Relaxed point defects in Al3BN4 (Cm)

Each is one defect in a periodic cell, named by the atoms that it adds and removes. Nearby atoms may have rearranged, and its site needn't be the most stable one. Unless it was free, the lattice is the bulk crystal's, which may come from another functional.

N in place of one B atom (Al36B11N49, charge +1, atomic moments summing to 0.7 μB), loosely relaxed in r2SCAN:
96
Lattice="4.7979 0 -9.1598 2.399 8.9784 -4.5799 10.8348 0 0.0013" pbc="T T T"
Al 7.242 8.967 -13.699
N 9.707 6.466 -12.353
N 15.081 6.81 -12.235
N 6.888 5.878 -12
N 12.306 7.585 -11.972
N 6.792 8.833 -11.963
Al 11.307 6.128 -11.543
Al 16.698 7.303 -11.547
Al 13.865 4.641 -11.193
Al 8.449 5.999 -11.116
Al 8.382 8.912 -11.062
Al 13.841 7.435 -11.032
N 13.829 3.126 -9.983
N 8.458 4.482 -9.98
N 8.452 1.559 -9.917
N 13.802 5.999 -9.855
N 8.4 7.421 -9.865
N 13.899 8.931 -9.893
N 5.739 1.502 -9.684
N 11.226 3.114 -9.697
N 5.757 4.46 -9.691
N 11.185 6.045 -9.641
N 5.816 7.37 -9.632
Al 10.199 1.616 -9.173
Al 15.59 2.99 -9.195
B 12.605 3.463 -9.151
Al 10.163 4.567 -9.176
Al 15.57 5.934 -9.155
B 7.181 7.072 -9.06
Al 10.185 7.51 -9.128
Al 4.849 8.909 -9.131
N 12.633 0.35 -9.034
B 7.19 4.415 -8.955
B 7.208 1.541 -8.901
B 12.585 6.08 -8.913
B 12.618 8.972 -8.891
N 7.254 0.153 -7.97
N 7.261 3.025 -7.993
N 12.673 4.479 -7.993
N 7.262 5.932 -7.984
N 12.713 1.103 -7.9
N 12.649 7.499 -7.9
N 9.836 1.536 -7.415
N 4.361 2.906 -7.43
N 9.816 4.523 -7.409
N 4.389 5.952 -7.377
N 9.779 7.55 -7.351
N 4.428 8.936 -7.376
Al 8.883 0.04 -6.989
Al 8.889 3.023 -6.984
Al 14.302 4.437 -7.009
Al 8.884 6.012 -6.959
Al 14.351 1.366 -6.948
Al 14.303 7.466 -6.946
Al 5.989 2.927 -6.573
Al 11.383 1.386 -6.491
Al 11.402 4.466 -6.518
Al 5.976 6.009 -6.482
Al 11.364 7.471 -6.443
N 6.046 1.461 -5.384
N 11.489 2.934 -5.436
N 6.023 4.427 -5.411
N 11.519 5.951 -5.357
N 6.159 7.526 -5.365
N 8.78 0.005 -5.092
N 3.379 1.438 -5.091
N 8.781 2.99 -5.118
N 3.407 4.394 -5.125
N 8.808 5.967 -5.09
N 3.392 7.484 -5.08
Al 7.802 1.508 -4.617
Al 13.194 2.917 -4.615
B 4.792 4.123 -4.557
Al 7.793 4.492 -4.611
Al 2.47 5.945 -4.593
Al 7.916 7.497 -4.556
B 10.222 2.96 -4.373
B 4.808 1.448 -4.297
B 10.245 5.824 -4.242
B 4.831 7.577 -4.234
N 10.312 4.279 -3.464
N 10.295 1.437 -3.394
N 4.884 3.103 -3.442
N 4.87 0.4 -3.19
N 7.452 1.597 -2.842
N 2.013 2.933 -2.848
N 7.42 4.606 -2.844
Al 6.502 3.091 -2.453
Al 6.493 0.122 -2.421
Al 11.915 1.449 -2.401
Al 11.917 4.434 -2.428
Al 9.025 1.62 -1.982
Al 3.597 3 -1.976
Al 3.609 0.063 -1.889
N 9.005 0.132 -0.745
N 6.528 0.139 -0.468

Al in place of one N atom (Al37B12N47, charge +2), loosely relaxed in r2SCAN:
96
Lattice="4.7979 0 -9.1598 2.399 8.9784 -4.5799 10.8348 0 0.0013" pbc="T T T"
N 15.166 7.409 -12.659
N 9.653 8.869 -12.465
N 6.822 5.965 -11.99
N 12.25 7.514 -11.956
Al 16.729 7.464 -11.573
Al 11.313 6.015 -11.515
Al 13.938 7.481 -11.293
Al 13.824 4.535 -11.108
Al 8.408 5.988 -11.102
N 13.845 3.041 -9.97
N 8.472 4.469 -10.001
N 13.923 6.084 -9.937
N 8.495 7.464 -9.919
N 5.784 1.494 -9.732
N 11.168 3.012 -9.678
N 5.795 4.449 -9.707
N 5.889 7.373 -9.7
N 11.229 6.008 -9.627
Al 4.804 0.014 -9.156
Al 10.22 1.501 -9.173
Al 15.6 2.987 -9.224
Al 10.197 4.508 -9.183
Al 4.86 5.948 -9.183
Al 10.234 7.519 -9.16
B 12.635 0.015 -9.009
B 7.192 1.622 -9.014
B 7.241 4.461 -8.971
Al 13.736 8.274 -8.973
B 12.612 3.024 -8.937
B 7.279 7.251 -8.871
Al 5.646 8.972 -8.91
B 12.621 5.86 -8.818
N 12.698 1.498 -8.021
N 7.307 2.958 -8.041
N 12.705 4.396 -8.004
N 7.336 5.851 -8.009
N 12.824 7.062 -7.771
N 7.134 8.561 -7.792
N 4.258 8.892 -7.601
N 4.413 2.98 -7.456
N 4.4 0.005 -7.384
N 9.844 1.467 -7.392
N 9.846 4.468 -7.418
N 4.515 5.922 -7.416
N 9.862 7.489 -7.402
Al 8.864 0.012 -6.963
Al 14.297 1.497 -7.019
Al 8.918 2.981 -6.986
Al 14.329 4.471 -7.005
Al 8.946 5.969 -6.981
Al 8.816 8.922 -6.988
Al 3.569 7.293 -6.784
Al 6.022 3.073 -6.631
Al 5.982 0 -6.471
Al 11.467 1.383 -6.541
Al 11.427 4.434 -6.537
Al 6.082 5.985 -6.526
Al 11.444 7.431 -6.503
Al 5.907 8.892 -6.391
N 5.989 1.633 -5.411
N 11.443 2.921 -5.39
N 6.062 4.514 -5.398
N 11.462 5.93 -5.395
N 5.997 7.442 -5.303
N 8.628 0.201 -5.063
N 3.472 1.639 -5.1
N 8.74 3.073 -5.117
N 3.367 4.522 -5.126
N 8.78 6.022 -5.114
N 3.38 7.473 -4.998
Al 7.65 1.665 -4.576
B 4.823 2.061 -4.592
Al 13.167 3.034 -4.624
Al 7.785 4.557 -4.597
Al 13.185 5.974 -4.593
Al 7.789 7.5 -4.592
B 4.807 4.6 -4.377
B 10.242 5.997 -4.388
B 9.861 0.603 -4.319
B 10.138 3.127 -4.334
B 4.793 7.445 -4.232
N 4.88 3.103 -3.461
N 10.101 1.772 -3.357
N 10.281 4.528 -3.423
N 4.892 5.973 -3.374
N 1.985 2.964 -2.862
N 7.285 1.5 -2.817
N 7.432 4.527 -2.818
Al 11.823 1.51 -2.472
Al 6.47 3.053 -2.382
Al 11.91 4.485 -2.42
Al 3.58 2.999 -1.99
Al 8.874 1.552 -1.902
N 9.1 0.016 -0.845
N 3.64 1.492 -0.843
N 6.398 0.001 -0.52

Al in place of one N atom (Al37B12N47, charge +4), loosely relaxed in r2SCAN:
96
Lattice="4.7979 0 -9.1598 2.399 8.9784 -4.5799 10.8348 0 0.0013" pbc="T T T"
Al 17.979 8.954 -13.704
N 15.038 7.44 -12.549
N 6.767 5.962 -12.034
N 12.202 7.535 -11.933
N 6.743 8.96 -11.938
Al 11.269 6.006 -11.57
Al 16.666 7.447 -11.596
Al 8.383 5.905 -11.228
Al 13.783 4.471 -11.124
Al 13.83 7.458 -11.084
N 13.853 2.968 -9.993
N 8.424 4.467 -10.002
N 13.829 5.959 -9.965
N 8.363 7.365 -10.01
N 8.358 1.546 -9.883
N 11.161 2.982 -9.697
N 5.739 4.442 -9.707
N 11.14 5.979 -9.691
N 5.846 7.314 -9.685
N 5.734 1.49 -9.552
Al 15.554 2.995 -9.162
Al 10.158 4.463 -9.21
Al 15.548 5.916 -9.192
B 7.193 6.915 -9.173
Al 9.992 7.327 -9.184
Al 10.177 1.517 -9.149
B 7.169 4.377 -8.982
Al 12.177 8.662 -8.963
B 12.57 0.041 -8.942
B 12.588 2.981 -8.949
B 12.576 5.853 -8.894
Al 5.694 8.956 -8.922
B 7.144 1.555 -8.846
N 12.635 1.484 -7.966
N 7.24 3.011 -7.973
N 12.668 4.413 -8.029
N 7.269 5.9 -8.039
N 7.18 0.029 -7.932
N 12.591 7.15 -7.89
N 9.769 1.498 -7.358
N 4.365 2.983 -7.41
N 9.799 4.511 -7.437
N 4.389 5.967 -7.429
N 9.724 7.54 -7.426
Al 8.792 0.015 -7.1
Al 14.261 1.499 -6.981
Al 8.858 3.028 -7.004
Al 14.282 4.47 -6.987
Al 8.858 5.986 -6.978
Al 14.242 7.388 -6.974
Al 11.407 4.535 -6.594
Al 5.972 5.99 -6.557
Al 5.933 0.005 -6.482
Al 11.379 1.537 -6.508
Al 5.952 3.015 -6.544
Al 11.306 7.45 -6.473
N 6.051 1.538 -5.367
N 11.418 3.071 -5.382
N 6.036 4.515 -5.42
N 11.397 5.983 -5.379
N 6.017 7.499 -5.402
N 11.448 0.022 -5.321
N 11.425 8.949 -5.342
N 3.402 1.597 -5.109
N 8.819 3.061 -5.094
N 3.345 4.515 -5.115
N 8.747 6.023 -5.107
N 3.345 7.488 -5.121
Al 7.755 1.591 -4.631
Al 13.193 3.033 -4.604
B 10.196 3.439 -4.56
Al 7.74 4.545 -4.605
Al 13.163 5.985 -4.636
Al 7.788 7.513 -4.579
B 4.793 4.527 -4.391
B 10.175 6.069 -4.376
B 4.75 7.414 -4.387
B 4.82 1.751 -4.285
B 11.657 0.406 -3.925
N 4.87 6.027 -3.455
N 4.889 3.128 -3.43
N 10.263 4.488 -3.439
N 4.747 0.439 -3.22
N 10.501 1.027 -3.196
N 1.941 0.006 -3.013
N 7.495 1.508 -2.862
N 1.998 2.976 -2.833
N 7.404 4.521 -2.842
Al 6.424 0.089 -2.407
Al 6.515 3.015 -2.408
Al 11.886 4.475 -2.424
Al 1.167 1.56 -2.158
Al 3.612 2.992 -1.965
Al 9.044 1.434 -1.897
Al 3.563 0.082 -1.797
N 6.352 0.031 -0.517

Al in place of one N atom (Al37B12N47, charge +6), loosely relaxed in r2SCAN:
96
Lattice="4.7979 0 -9.1598 2.399 8.9784 -4.5799 10.8348 0 0.0013" pbc="T T T"
B 15.497 8.977 -13.176
N 15.125 7.704 -12.457
N 9.64 6.644 -12.346
N 12.348 7.603 -12.099
N 6.781 5.97 -12.011
Al 11.28 6.16 -11.619
Al 16.763 7.471 -11.536
Al 13.781 4.574 -11.231
Al 8.367 6.117 -11.124
Al 13.944 7.489 -11.013
N 13.872 3.151 -10.002
N 8.387 4.583 -9.982
N 13.851 6.013 -9.983
N 8.358 7.485 -9.846
N 5.712 1.556 -9.693
N 11.308 3.203 -9.71
N 5.799 4.573 -9.67
N 11.163 6.074 -9.709
N 5.697 7.509 -9.692
Al 15.602 3.076 -9.181
B 12.678 3.58 -9.19
Al 10.14 4.568 -9.22
Al 15.568 6.017 -9.152
B 7.086 1.768 -9.084
B 7.155 4.951 -9.142
Al 10.112 7.469 -9.094
B 12.557 6.107 -8.954
Al 9.178 0.001 -8.914
Al 11.171 1.571 -8.949
B 7.106 7.579 -8.909
N 12.701 4.603 -8.05
N 7.213 6.008 -7.985
N 12.726 1.271 -7.877
N 12.611 7.503 -7.928
N 7.241 2.33 -7.764
N 9.949 1.376 -7.519
N 9.744 4.386 -7.469
N 4.503 0 -7.409
N 4.382 3.008 -7.43
N 4.376 6.003 -7.392
N 9.745 7.469 -7.315
Al 14.363 1.507 -6.956
Al 8.88 2.818 -7.038
Al 14.306 4.504 -6.995
Al 8.854 5.919 -7.02
Al 14.239 7.468 -6.992
Al 11.382 4.405 -6.651
Al 5.968 2.862 -6.544
Al 5.949 5.991 -6.484
Al 11.353 7.443 -6.458
Al 9.585 0.001 -6.387
Al 11.545 1.49 -6.432
Al 5.88 0.002 -6.269
N 11.451 2.967 -5.404
N 5.988 4.397 -5.403
N 11.473 5.828 -5.422
N 5.89 7.564 -5.357
N 11.274 0 -5.348
N 5.96 1.496 -5.265
N 3.297 1.47 -5.112
N 8.766 2.906 -5.129
N 3.4 4.405 -5.091
N 8.908 5.776 -5.13
N 3.314 7.422 -5.113
N 8.673 0 -4.899
Al 13.138 0.001 -4.602
Al 13.169 2.962 -4.572
B 4.755 4.029 -4.563
Al 7.741 4.411 -4.641
B 10.28 5.399 -4.61
Al 13.203 5.903 -4.601
Al 7.715 1.511 -4.514
B 4.687 7.21 -4.505
B 10.16 2.877 -4.377
Al 8.77 7.407 -4.369
B 4.708 1.401 -4.325
B 10.103 0.001 -4.121
N 10.303 4.373 -3.471
N 4.749 0.002 -3.426
N 4.814 2.968 -3.405
N 10.211 1.469 -3.346
N 1.857 0 -2.882
N 7.346 4.591 -2.89
N 1.977 2.974 -2.812
N 7.346 1.509 -2.734
Al 6.357 0 -2.416
Al 11.84 1.509 -2.411
Al 6.456 3.059 -2.44
Al 11.908 4.474 -2.415
Al 3.438 0.001 -2.06
Al 8.954 1.535 -1.876
Al 3.549 2.988 -1.904
N 3.491 1.416 -0.776
N 9.102 -0.001 -0.712
N 6.02 -0.001 -0.624
Al 0.054 0 -0.024

Al in place of one N atom (Al37B12N47, charge -2), loosely relaxed in r2SCAN:
96
Lattice="4.7979 0 -9.1598 2.399 8.9784 -4.5799 10.8348 0 0.0013" pbc="T T T"
N 15.112 7.285 -12.486
N 6.834 5.96 -11.973
N 12.238 7.488 -11.95
N 6.795 8.973 -11.949
Al 11.325 5.984 -11.514
Al 16.7 7.453 -11.53
Al 13.832 4.397 -11.137
Al 8.414 5.983 -11.085
Al 13.887 7.334 -11.072
N 13.848 2.931 -9.996
N 8.475 4.446 -10
N 13.902 5.765 -9.922
N 8.504 7.47 -9.945
N 5.781 1.456 -9.736
N 11.153 2.992 -9.691
N 5.795 4.424 -9.689
N 11.227 5.967 -9.638
N 5.871 7.416 -9.647
Al 15.586 2.939 -9.221
Al 10.201 4.486 -9.187
Al 4.83 5.941 -9.192
Al 10.246 7.514 -9.169
Al 15.614 0.005 -9.147
Al 10.25 1.488 -9.113
B 12.627 0.231 -9.04
B 7.21 1.469 -8.973
B 12.63 2.915 -8.937
B 7.243 4.436 -8.946
Al 13.437 8.243 -8.855
B 12.7 5.695 -8.823
B 7.239 7.36 -8.838
N 12.704 1.51 -8.146
N 7.323 2.93 -8.018
N 12.707 4.289 -7.992
N 7.348 5.797 -8.007
N 7.271 0.001 -7.94
N 12.862 6.848 -7.732
N 7.262 8.438 -7.725
N 4.263 8.872 -7.582
N 4.395 2.924 -7.438
N 9.853 4.476 -7.423
N 4.547 5.876 -7.408
N 9.919 7.459 -7.407
N 9.922 1.462 -7.32
Al 14.172 1.448 -6.962
Al 8.95 2.971 -6.968
Al 14.334 4.439 -7
Al 8.948 5.979 -6.984
Al 8.873 8.884 -6.978
Al 8.897 0.024 -6.93
Al 3.607 7.27 -6.809
Al 6.019 3.056 -6.625
Al 5.933 8.885 -6.556
Al 5.987 0.03 -6.456
Al 11.436 4.494 -6.538
Al 6.116 5.996 -6.539
Al 11.506 7.464 -6.541
Al 11.394 1.33 -6.08
N 6.037 1.645 -5.389
N 6.046 4.521 -5.398
N 11.46 5.998 -5.364
N 11.431 3.111 -5.338
N 5.994 7.472 -5.326
N 8.591 0.165 -5.094
N 8.737 3.114 -5.128
N 3.373 4.519 -5.107
N 8.764 6.034 -5.115
N 3.578 1.656 -5.018
N 3.382 7.469 -5.007
Al 2.581 0.078 -4.803
Al 7.713 1.648 -4.588
Al 13.171 3.003 -4.618
Al 7.769 4.567 -4.614
Al 13.177 5.977 -4.586
Al 7.815 7.519 -4.574
B 4.877 2.043 -4.537
B 4.809 4.603 -4.371
B 10.186 3.272 -4.311
B 10.251 6.019 -4.291
B 4.808 7.469 -4.288
B 9.92 0.768 -4.147
N 4.915 3.111 -3.421
N 10.289 4.607 -3.424
N 4.899 5.984 -3.37
N 10.116 2.076 -3.339
N 7.321 1.471 -2.826
N 1.997 2.947 -2.844
N 7.432 4.487 -2.838
Al 11.785 1.473 -2.518
Al 6.498 3.009 -2.372
Al 11.919 4.473 -2.405
Al 8.969 1.468 -1.997
Al 3.591 2.954 -1.966
N 9.086 0.003 -0.808
N 3.673 1.434 -0.845
N 6.423 0.016 -0.515

Al in place of one N atom (Al37B12N47, charge -4), loosely relaxed in r2SCAN:
96
Lattice="4.7979 0 -9.1598 2.399 8.9784 -4.5799 10.8348 0 0.0013" pbc="T T T"
B 15.004 8.91 -13.452
N 15.081 7.521 -12.559
N 12.162 7.319 -12.08
N 6.773 5.961 -12.004
N 6.895 8.974 -11.942
Al 11.303 8.871 -11.665
Al 11.293 5.827 -11.55
Al 16.716 7.498 -11.53
Al 13.945 4.255 -11.206
Al 8.339 5.852 -11.09
Al 13.75 7.42 -11.111
Al 8.533 8.967 -10.984
N 13.902 5.836 -10.019
N 8.367 7.347 -9.959
N 10.705 8.825 -9.972
N 8.442 4.389 -9.931
N 13.812 2.919 -9.834
N 5.826 1.501 -9.677
N 5.771 4.431 -9.703
N 11.197 5.879 -9.68
N 5.787 7.448 -9.652
N 11.183 2.946 -9.65
Al 15.594 0.049 -9.174
Al 15.598 2.954 -9.2
Al 10.192 4.413 -9.178
Al 15.625 5.94 -9.213
Al 10.082 7.317 -9.229
Al 12.562 8.644 -9.176
Al 10.267 1.447 -9.114
B 7.226 1.501 -8.955
B 7.218 4.385 -8.899
B 12.666 5.802 -8.913
B 7.183 7.413 -8.903
B 12.628 2.924 -8.849
N 7.292 0.015 -8.095
N 7.335 2.888 -7.98
N 12.713 4.408 -7.958
N 12.744 7.128 -7.988
N 12.667 1.527 -7.937
N 7.271 5.692 -7.944
N 7.335 8.418 -7.768
N 4.513 8.953 -7.501
N 4.447 2.959 -7.404
N 9.858 4.443 -7.41
N 4.423 5.961 -7.428
N 9.903 7.398 -7.443
N 9.901 1.403 -7.322
Al 14.339 7.498 -7.066
Al 14.341 4.457 -6.977
Al 8.894 5.931 -7.013
Al 8.911 8.842 -6.96
Al 14.284 1.451 -6.932
Al 8.969 2.926 -6.944
Al 11.498 7.532 -6.585
Al 6.056 8.923 -6.585
Al 6.062 3.003 -6.546
Al 11.449 4.523 -6.528
Al 6.002 5.965 -6.542
Al 11.534 1.329 -6.277
N 11.48 3.097 -5.357
N 6.049 4.513 -5.367
N 11.525 6.069 -5.435
N 5.974 7.488 -5.373
N 6.158 1.587 -5.332
N 11.416 8.924 -5.265
N 8.764 6.021 -5.17
N 8.817 3.064 -5.104
N 3.393 4.513 -5.091
N 3.394 7.555 -5.136
N 8.79 8.923 -5.065
N 3.632 1.635 -5.046
Al 2.515 0.133 -4.726
Al 7.757 7.451 -4.652
Al 13.223 2.985 -4.613
Al 7.805 4.508 -4.612
Al 2.411 6.02 -4.604
B 4.769 7.858 -4.565
Al 8.075 1.435 -4.46
B 4.957 1.944 -4.512
B 10.257 6.129 -4.375
B 10.231 3.421 -4.304
B 4.808 4.555 -4.305
N 10.313 4.856 -3.543
B 10.183 1.157 -3.372
N 4.963 2.933 -3.376
N 4.856 5.612 -3.207
N 10.197 2.667 -3
N 7.363 1.404 -2.762
N 2.084 2.96 -2.847
N 7.501 4.383 -2.839
Al 11.858 4.405 -2.467
Al 11.904 1.447 -2.437
Al 6.541 2.932 -2.365
Al 3.648 2.936 -1.964
Al 8.962 1.43 -1.825
N 3.728 1.444 -0.827

Al in place of one N atom (Al37B12N47, charge +3, atomic moments summing to 0.6 μB), loosely relaxed in r2SCAN:
96
Lattice="4.7979 0 -9.1598 2.399 8.9784 -4.5799 10.8348 0 0.0013" pbc="T T T"
N 15.157 7.442 -12.649
N 9.647 8.86 -12.462
N 6.812 5.966 -11.982
N 12.231 7.509 -11.971
Al 16.727 7.468 -11.571
Al 11.296 6.008 -11.522
Al 13.898 7.433 -11.323
Al 13.828 4.531 -11.106
Al 8.4 5.985 -11.099
Al 8.375 8.973 -11.054
N 13.847 3.038 -9.973
N 8.47 4.467 -10
N 13.93 6.117 -9.929
N 8.485 7.464 -9.915
N 5.784 1.492 -9.729
N 11.175 3.014 -9.678
N 5.792 4.447 -9.709
N 5.86 7.395 -9.7
N 11.227 6.009 -9.63
Al 10.217 1.503 -9.182
Al 15.603 2.986 -9.221
Al 10.192 4.506 -9.185
Al 4.877 5.945 -9.175
Al 10.22 7.503 -9.158
Al 4.802 0.014 -9.147
B 12.629 0.001 -8.988
B 7.19 1.63 -9.016
B 12.606 3.047 -8.95
B 7.239 4.461 -8.973
Al 13.804 8.208 -8.978
B 7.278 7.256 -8.863
B 12.6 5.878 -8.819
N 12.694 1.48 -7.996
N 7.301 2.962 -8.044
N 12.704 4.424 -8.007
N 7.324 5.855 -8.012
N 12.81 7.118 -7.783
N 7.143 8.562 -7.781
N 4.266 8.88 -7.608
N 4.41 2.982 -7.456
N 4.397 0.005 -7.38
N 9.83 1.475 -7.4
N 9.842 4.473 -7.418
N 4.499 5.928 -7.415
N 9.861 7.49 -7.4
Al 8.86 0.011 -6.988
Al 14.302 1.499 -7.016
Al 8.906 2.991 -6.993
Al 14.329 4.47 -7.001
Al 8.938 5.972 -6.983
Al 8.825 8.927 -6.982
Al 3.569 7.299 -6.763
Al 11.446 1.461 -6.568
Al 6.019 3.07 -6.633
Al 11.424 4.462 -6.541
Al 6.071 5.979 -6.524
Al 11.433 7.446 -6.489
Al 5.915 8.888 -6.378
N 5.997 1.625 -5.414
N 11.445 2.947 -5.393
N 6.064 4.509 -5.398
N 11.462 5.944 -5.388
N 5.989 7.434 -5.302
N 8.663 0.175 -5.066
N 3.475 1.642 -5.099
N 8.755 3.061 -5.112
N 3.367 4.524 -5.124
N 8.783 6.019 -5.111
N 3.372 7.474 -4.986
Al 7.653 1.658 -4.582
B 4.83 2.061 -4.591
Al 13.174 3.039 -4.621
Al 7.788 4.551 -4.596
Al 13.186 5.973 -4.581
Al 7.779 7.497 -4.607
B 10.157 3.134 -4.365
B 4.807 4.598 -4.377
B 10.234 5.995 -4.398
Al 3.285 0.011 -4.306
B 9.84 0.593 -4.338
B 4.788 7.441 -4.227
N 4.888 3.098 -3.461
N 10.152 1.683 -3.379
N 10.283 4.511 -3.422
N 4.883 5.967 -3.373
N 1.988 2.962 -2.863
N 7.307 1.498 -2.822
N 7.438 4.53 -2.815
Al 11.86 1.497 -2.455
Al 6.48 3.05 -2.385
Al 11.912 4.48 -2.418
Al 3.586 3.001 -1.993
Al 8.886 1.535 -1.895
N 9.096 0.017 -0.827
N 3.637 1.493 -0.843
N 6.393 0 -0.517

Al in place of one N atom (Al37B12N47, charge +1, atomic moments summing to 0.5 μB), loosely relaxed in r2SCAN:
96
Lattice="4.7979 0 -9.1598 2.399 8.9784 -4.5799 10.8348 0 0.0013" pbc="T T T"
N 15.155 7.427 -12.647
N 9.651 8.855 -12.48
N 6.826 5.972 -11.994
N 12.264 7.514 -11.942
Al 16.728 7.47 -11.568
Al 11.324 6.011 -11.513
Al 13.948 7.439 -11.228
Al 13.817 4.485 -11.116
Al 8.413 5.986 -11.103
Al 8.393 8.976 -11.047
N 13.83 3 -9.959
N 8.472 4.466 -10.003
N 13.916 5.966 -9.952
N 8.5 7.456 -9.921
N 5.785 1.496 -9.731
N 11.166 3.006 -9.684
N 5.793 4.443 -9.705
N 5.904 7.349 -9.696
N 11.232 5.997 -9.631
Al 4.806 0.013 -9.156
Al 10.231 1.498 -9.167
Al 15.588 2.979 -9.222
Al 10.201 4.505 -9.186
Al 4.838 5.937 -9.195
Al 10.252 7.527 -9.166
B 12.627 0.002 -8.973
B 7.192 1.621 -9.021
B 7.238 4.456 -8.97
B 12.601 3 -8.923
B 7.283 7.242 -8.877
Al 13.709 8.341 -8.948
Al 5.618 8.95 -8.919
B 12.648 5.831 -8.835
N 12.657 1.466 -7.975
N 7.298 2.962 -8.042
N 12.701 4.376 -8
N 7.345 5.844 -8.006
N 12.847 7.028 -7.788
N 7.132 8.555 -7.798
N 4.265 8.907 -7.575
N 4.402 2.97 -7.451
N 4.404 0.008 -7.38
N 9.82 1.482 -7.411
N 9.846 4.471 -7.422
N 4.526 5.915 -7.419
N 9.87 7.489 -7.407
Al 8.86 0.018 -6.963
Al 14.268 1.488 -7.012
Al 8.91 2.989 -6.987
Al 14.326 4.469 -7.008
Al 8.955 5.973 -6.98
Al 8.82 8.918 -6.993
Al 3.574 7.289 -6.8
Al 6.015 3.068 -6.63
Al 11.429 4.455 -6.542
Al 6.09 5.987 -6.53
Al 11.462 7.444 -6.526
Al 11.361 1.386 -6.408
Al 5.91 8.896 -6.395
N 5.986 1.633 -5.408
N 11.453 2.997 -5.376
N 6.059 4.516 -5.402
N 11.461 5.957 -5.398
N 6.006 7.443 -5.304
N 8.605 0.184 -5.104
N 3.461 1.632 -5.092
N 8.741 3.087 -5.122
N 3.374 4.528 -5.126
N 8.777 6.027 -5.115
N 8.795 8.975 -5.105
N 3.383 7.472 -5.009
Al 7.673 1.65 -4.592
B 4.817 2.05 -4.591
Al 13.169 3.047 -4.624
Al 7.782 4.558 -4.603
Al 13.182 5.981 -4.6
Al 7.798 7.503 -4.576
B 9.927 0.719 -4.423
B 4.81 4.605 -4.381
B 10.242 6.011 -4.379
B 10.156 3.167 -4.316
B 4.796 7.453 -4.238
N 4.879 3.096 -3.462
N 10.111 1.873 -3.352
N 10.283 4.574 -3.422
N 4.899 5.97 -3.374
N 1.991 2.976 -2.86
N 7.293 1.49 -2.83
N 7.426 4.511 -2.828
Al 11.811 1.529 -2.476
Al 6.474 3.037 -2.389
Al 11.91 4.495 -2.418
Al 3.584 2.997 -1.991
Al 8.893 1.534 -1.927
N 9.106 0.013 -0.84
N 3.642 1.493 -0.845

Al in place of one N atom (Al37B12N47, charge +5, atomic moments summing to 0.4 μB), loosely relaxed in r2SCAN:
96
Lattice="4.7979 0 -9.1598 2.399 8.9784 -4.5799 10.8348 0 0.0013" pbc="T T T"
B 15.485 8.977 -13.16
N 15.1 7.708 -12.443
N 12.321 7.584 -12.085
N 6.77 5.977 -12.004
Al 11.274 6.117 -11.628
Al 16.766 7.487 -11.53
Al 13.797 4.577 -11.218
Al 8.37 6.091 -11.131
Al 13.887 7.517 -10.998
N 13.872 3.15 -9.992
N 8.393 4.575 -9.981
N 13.852 6.022 -9.979
N 8.38 7.498 -9.887
N 5.714 1.564 -9.684
N 11.305 3.195 -9.701
N 5.789 4.577 -9.68
N 11.164 6.075 -9.709
N 5.71 7.516 -9.688
Al 15.607 3.081 -9.17
B 12.677 3.57 -9.181
Al 10.142 4.57 -9.217
Al 15.577 6.026 -9.159
B 7.089 1.834 -9.087
B 7.158 4.914 -9.122
Al 10.109 7.472 -9.089
B 7.129 7.607 -8.952
Al 9.088 0 -8.884
Al 11.132 1.561 -8.939
B 12.565 6.107 -8.948
N 12.705 4.6 -8.048
N 7.228 5.989 -7.984
N 12.702 1.267 -7.862
N 7.236 2.569 -7.85
N 12.626 7.487 -7.91
N 9.922 1.394 -7.505
N 9.771 4.408 -7.461
N 4.521 0 -7.402
N 4.371 3.001 -7.424
N 4.385 5.997 -7.396
N 9.748 7.471 -7.305
Al 8.875 2.862 -7.048
Al 14.308 4.502 -6.995
Al 8.858 5.924 -7.013
Al 14.254 7.465 -6.981
Al 14.366 1.49 -6.95
Al 5.971 2.887 -6.552
Al 11.398 4.402 -6.638
Al 5.963 5.984 -6.495
Al 6.057 0 -6.405
Al 9.382 0 -6.443
Al 11.488 1.462 -6.417
Al 11.359 7.442 -6.45
N 11.453 2.958 -5.399
N 5.993 4.404 -5.402
N 11.474 5.829 -5.412
N 5.882 7.544 -5.36
N 11.27 0.001 -5.316
N 5.98 1.482 -5.308
N 3.311 1.463 -5.108
N 8.765 2.904 -5.129
N 3.391 4.401 -5.1
N 8.905 5.783 -5.121
N 3.316 7.414 -5.104
N 8.705 0 -4.827
Al 13.134 0.001 -4.601
Al 13.177 2.953 -4.579
Al 7.742 4.409 -4.638
B 10.278 5.41 -4.601
Al 13.208 5.898 -4.59
Al 7.711 1.506 -4.509
B 4.759 4.063 -4.544
B 4.69 7.144 -4.507
B 4.73 1.376 -4.371
B 10.166 2.874 -4.368
Al 8.732 7.417 -4.359
B 10.123 0 -4.129
N 10.306 4.378 -3.468
N 4.771 0 -3.445
N 4.828 2.987 -3.404
N 10.226 1.491 -3.329
N 4.836 6.411 -3.27
N 1.871 0 -2.872
N 7.372 4.57 -2.882
N 1.986 2.981 -2.816
N 7.349 1.506 -2.725
Al 6.358 0 -2.406
Al 11.855 1.514 -2.4
Al 6.459 3.055 -2.433
Al 11.909 4.477 -2.414
Al 3.461 0 -2.061
Al 8.96 1.536 -1.869
Al 3.563 2.993 -1.914
N 3.483 1.434 -0.78
N 9.099 0 -0.7
N 5.956 0 -0.625
Al 0.065 0 -0.013
